Relaxed structures: P6422 TaSi2(10-10) on P6/mmm NbAu2(11-20)

2 cells of TaSi2(10-10) on 3 of NbAu2(11-20), with [1-213] along [0001]; the film is strained by +5.0% and +0.7% in the plane and −1.0% along its normal. The learned potential PET-MAD placed the film on the substrate, for up to three pairs of terminations. DFT then relaxed up to 6 Å on each side of the interface, with the rest of the substrate held and the rest of the film rigid, and the same atoms of each slab alone.

The interface (30 Au, 15 Nb, 36 Si and 18 Ta atoms), relaxed in r2SCAN+rVV10:
99
Lattice="-8.2005 0 0 -2.7335 -8.0547 0 0 0 35.84" pbc="T T F"
Au -9.563 -5.466 6.759
Au -6.829 -5.466 6.759
Au -4.096 -5.466 6.759
Au -6.835 -2.587 6.763
Au -4.101 -2.587 6.763
Au -1.368 -2.587 6.763
Nb -8.199 -8.051 7.092
Nb -5.465 -8.051 7.092
Nb -2.732 -8.051 7.092
Nb -8.204 -4.026 9.124
Nb -5.47 -4.026 9.124
Nb -2.737 -4.026 9.124
Au -9.567 -6.696 9.232
Au -6.834 -6.696 9.232
Au -4.1 -6.696 9.232
Au -6.836 -1.357 9.233
Au -4.102 -1.357 9.233
Au -1.369 -1.357 9.233
Au -9.567 -5.37 11.531
Au -6.834 -5.37 11.531
Au -4.1 -5.37 11.531
Au -6.834 -2.685 11.531
Au -4.1 -2.685 11.531
Au -1.367 -2.685 11.531
Nb -5.467 0 11.531
Nb -2.733 0 11.531
Nb 0 0 11.531
Au -9.604 -6.828 13.733
Nb -8.213 -4.02 13.831
Au -1.347 -1.254 13.752
Au -6.867 -6.646 13.946
Au -4.117 -6.604 13.901
Nb -5.459 -4.029 13.871
Nb -2.741 -4.035 13.857
Au -6.836 -1.474 13.912
Au -4.088 -1.396 13.929
Nb -5.386 -8.051 16.004
Au -9.492 -5.476 16.005
Au -1.433 -2.611 16.04
Nb -5.577 -0.038 16.004
Nb -0.017 -0.004 16.17
Au -4.064 -5.295 16.319
Au -6.878 -2.806 16.331
Au -4.156 -2.501 16.643
Au -6.787 -5.614 16.695
Ta -1.414 -4.096 18.204
Ta -4.129 -0.051 18.286
Si -4.296 -7.853 18.45
Si -6.696 -0.319 18.441
Si -7.106 -3.808 18.645
Si -3.912 -4.371 18.651
Si -2.74 -2.053 19.244
Si -8.28 -6.127 19.261
Ta -5.699 -5.849 19.91
Ta -5.321 -2.334 19.907
Ta -2.586 -6.359 19.958
Ta -8.432 -1.829 19.954
Si -1.41 -4.092 20.837
Si -4.142 -0.068 20.854
Si -4.366 -7.799 21.324
Si -6.656 -0.392 21.324
Si -3.914 -4.443 21.365
Si -7.106 -3.746 21.361
Ta -8.25 -6.107 22.055
Ta -2.77 -2.081 22.053
Si -5.692 -5.83 22.645
Si -5.33 -2.361 22.642
Si -2.61 -6.388 22.651
Si -8.411 -1.804 22.651
Si -4.144 -0.068 23.342
Si -1.41 -4.096 23.351
Ta -4.379 -7.795 24.077
Ta -3.908 -4.424 24.076
Ta -7.112 -3.768 24.077
Ta -6.642 -0.396 24.076
Si -8.242 -6.11 24.81
Si -2.775 -2.083 24.81
Si -2.502 -6.473 25.432
Si -5.782 -5.744 25.434
Si -5.235 -2.446 25.432
Si -8.515 -1.717 25.434
Ta -1.411 -4.096 26.06
Ta -4.145 -0.068 26.06
Si -4.295 -7.836 26.684
Si -3.989 -4.386 26.684
Si -7.028 -3.808 26.684
Si -6.723 -0.358 26.684
Si -8.243 -6.111 27.458
Si -2.776 -2.084 27.458
Ta -2.567 -6.38 28.118
Ta -5.721 -5.842 28.119
Ta -5.301 -2.353 28.118
Ta -8.454 -1.814 28.119
Si -1.41 -4.102 28.776
Si -4.143 -0.075 28.776
Si -4.422 -8.031 29.189
Si -3.862 -4.187 29.189
Si -7.155 -4.004 29.189
Si -6.595 -0.16 29.189

The strained slab of P6422 TaSi2(10-10) alone (36 Si and 18 Ta atoms), relaxed in r2SCAN+rVV10:
54
Lattice="-8.2005 0 0 -2.7335 -8.0547 0 0 0 24" pbc="T T F"
Ta -1.441 -4.121 6.495
Ta -4.174 -0.094 6.495
Si -4.463 -7.794 6.897
Si -3.887 -4.462 6.899
Si -7.197 -3.767 6.897
Si -6.621 -0.434 6.899
Si -8.275 -6.136 7.457
Si -2.808 -2.108 7.457
Ta -2.581 -6.429 8.235
Ta -5.77 -5.834 8.236
Ta -5.315 -2.402 8.235
Ta -8.504 -1.807 8.236
Si -1.443 -4.118 9.061
Si -4.176 -0.091 9.061
Si -4.431 -7.785 9.613
Si -3.92 -4.479 9.614
Si -7.165 -3.757 9.613
Si -6.653 -0.452 9.614
Ta -8.276 -6.131 10.292
Ta -2.809 -2.104 10.292
Si -2.631 -6.414 10.916
Si -5.721 -5.846 10.918
Si -5.365 -2.387 10.916
Si -8.454 -1.818 10.918
Si -1.442 -4.117 11.602
Si -4.176 -0.09 11.602
Ta -4.411 -7.815 12.345
Ta -3.941 -4.444 12.344
Ta -7.145 -3.788 12.345
Ta -6.674 -0.417 12.344
Si -8.275 -6.13 13.078
Si -2.808 -2.103 13.078
Si -2.534 -6.494 13.7
Si -5.815 -5.765 13.701
Si -5.268 -2.466 13.7
Si -8.548 -1.738 13.701
Ta -1.444 -4.116 14.328
Ta -4.178 -0.089 14.328
Si -4.327 -7.856 14.951
Si -4.022 -4.406 14.952
Si -7.061 -3.829 14.951
Si -6.755 -0.379 14.952
Si -8.276 -6.132 15.726
Si -2.809 -2.104 15.726
Ta -2.6 -6.401 16.385
Ta -5.753 -5.862 16.387
Ta -5.333 -2.373 16.385
Ta -8.487 -1.835 16.387
Si -1.442 -4.123 17.043
Si -4.176 -0.095 17.043
Si -4.454 -8.051 17.456
Si -3.894 -4.208 17.456
Si -7.188 -4.024 17.456
Si -6.628 -0.18 17.456

The interface (30 Au, 15 Nb, 36 Si and 18 Ta atoms), relaxed in r2SCAN+rVV10:
99
Lattice="-8.2005 0 0 -2.7335 -8.0547 0 0 0 35.84" pbc="T T F"
Au -9.563 -5.466 6.797
Au -6.829 -5.466 6.797
Au -4.096 -5.466 6.797
Au -6.835 -2.587 6.801
Au -4.101 -2.587 6.801
Au -1.368 -2.587 6.801
Nb -8.199 -8.051 7.13
Nb -5.465 -8.051 7.13
Nb -2.732 -8.051 7.13
Nb -8.204 -4.026 9.162
Nb -5.47 -4.026 9.162
Nb -2.737 -4.026 9.162
Au -9.567 -6.696 9.27
Au -6.834 -6.696 9.27
Au -4.1 -6.696 9.27
Au -6.836 -1.357 9.271
Au -4.102 -1.357 9.271
Au -1.369 -1.357 9.271
Au -9.567 -5.37 11.569
Au -6.834 -5.37 11.569
Au -4.1 -5.37 11.569
Au -6.834 -2.685 11.569
Au -4.1 -2.685 11.569
Au -1.367 -2.685 11.569
Nb -5.467 0 11.569
Nb -2.733 0 11.569
Nb 0 0 11.569
Au -9.56 -6.781 13.818
Au -6.811 -6.799 13.812
Nb -8.19 -3.987 13.816
Nb -2.713 -3.973 13.823
Nb -5.501 -4.07 13.881
Au -6.836 -1.39 13.919
Au -4.102 -1.407 13.931
Au -1.366 -1.25 13.869
Au -4.092 -6.589 14.03
Au -6.918 -5.419 16.041
Au -9.627 -5.319 16.018
Nb -10.891 -7.959 16.247
Au -4.05 -2.802 16.222
Au -1.36 -2.632 16.187
Au -6.837 -2.704 16.262
Nb -5.458 -0.063 16.289
Nb -2.761 -0.026 16.271
Au -4.197 -5.513 16.611
Si -5.311 -2.009 18.145
Si -2.25 -6.027 18.154
Si -0.619 -1.365 18.177
Si -6.102 -5.325 18.261
Si -6.972 -7.611 18.533
Si -1.506 -3.725 18.575
Ta -4.48 -7.284 19.215
Ta -3.991 -3.988 19.323
Ta -6.741 -0.025 19.302
Ta -7.263 -3.301 19.367
Si -8.344 -5.673 19.994
Si -2.883 -1.649 20.021
Si -2.606 -6.023 20.73
Si -5.35 -2.021 20.727
Si -8.609 -1.28 20.731
Si -5.853 -5.278 20.771
Ta -6.97 -7.692 21.33
Ta -1.512 -3.653 21.379
Si -9.505 -7.957 22.012
Si -4.439 -7.393 21.999
Si -4.045 -3.93 22.027
Si -7.168 -3.356 22.037
Si -8.338 -5.667 22.642
Si -2.875 -1.636 22.639
Ta -2.639 -5.99 23.421
Ta -5.843 -5.334 23.422
Ta -5.372 -1.963 23.421
Ta -8.576 -1.307 23.422
Si -6.971 -7.676 24.143
Si -1.504 -3.649 24.143
Si -4.5 -7.291 24.801
Si -3.979 -4.033 24.801
Si -7.234 -3.264 24.801
Si -6.713 -0.005 24.801
Ta -8.341 -5.662 25.418
Ta -2.874 -1.635 25.418
Si -2.682 -5.955 26.111
Si -5.799 -5.376 26.112
Si -5.415 -1.928 26.111
Si -8.532 -1.348 26.112
Si -6.974 -7.678 26.625
Si -1.507 -3.651 26.625
Ta -9.471 -8.009 27.496
Ta -4.479 -7.345 27.498
Ta -4.004 -3.982 27.496
Ta -7.213 -3.318 27.498
Si -8.336 -5.67 28.215
Si -2.869 -1.643 28.215
Si -2.686 -5.887 28.843
Si -5.42 -1.86 28.843
Si -5.781 -5.439 28.851
Si -8.515 -1.412 28.851
Ta -6.966 -7.678 29.18
Ta -1.499 -3.65 29.18

The strained slab of P6422 TaSi2(10-10) alone (36 Si and 18 Ta atoms), relaxed in r2SCAN+rVV10:
54
Lattice="-8.2005 0 0 -2.7335 -8.0547 0 0 0 24" pbc="T T F"
Si -2.421 -5.952 6.524
Si -6.054 -5.331 6.525
Si -5.155 -1.925 6.524
Si -0.587 -1.304 6.525
Si -6.971 -7.655 6.883
Si -1.504 -3.627 6.883
Ta -9.445 -8.002 7.583
Ta -4.498 -7.308 7.583
Ta -3.978 -3.975 7.583
Ta -7.231 -3.281 7.583
Si -8.339 -5.641 8.241
Si -2.872 -1.614 8.241
Si -2.63 -6.004 8.993
Si -5.847 -5.277 8.994
Si -5.363 -1.976 8.993
Si -8.581 -1.25 8.994
Ta -6.972 -7.654 9.614
Ta -1.505 -3.626 9.614
Si -9.511 -7.925 10.255
Si -4.433 -7.383 10.255
Si -4.044 -3.897 10.255
Si -7.166 -3.356 10.255
Si -8.339 -5.641 10.891
Si -2.872 -1.613 10.891
Ta -2.637 -5.967 11.658
Ta -5.841 -5.311 11.659
Ta -5.37 -1.94 11.658
Ta -8.574 -1.284 11.659
Si -6.969 -7.653 12.38
Si -1.502 -3.626 12.38
Si -9.444 -8.037 13.038
Si -4.498 -7.268 13.038
Si -3.977 -4.01 13.038
Si -7.231 -3.241 13.038
Ta -8.339 -5.64 13.655
Ta -2.872 -1.612 13.655
Si -2.68 -5.933 14.348
Si -5.797 -5.353 14.349
Si -5.413 -1.905 14.348
Si -8.53 -1.326 14.349
Si -6.972 -7.655 14.862
Si -1.505 -3.628 14.862
Ta -9.469 -7.986 15.733
Ta -4.477 -7.322 15.735
Ta -4.002 -3.959 15.733
Ta -7.211 -3.295 15.735
Si -8.334 -5.647 16.452
Si -2.867 -1.62 16.452
Si -2.684 -5.864 17.08
Si -5.779 -5.416 17.088
Si -5.417 -1.837 17.08
Si -8.513 -1.389 17.088
Ta -6.964 -7.655 17.418
Ta -1.497 -3.628 17.418
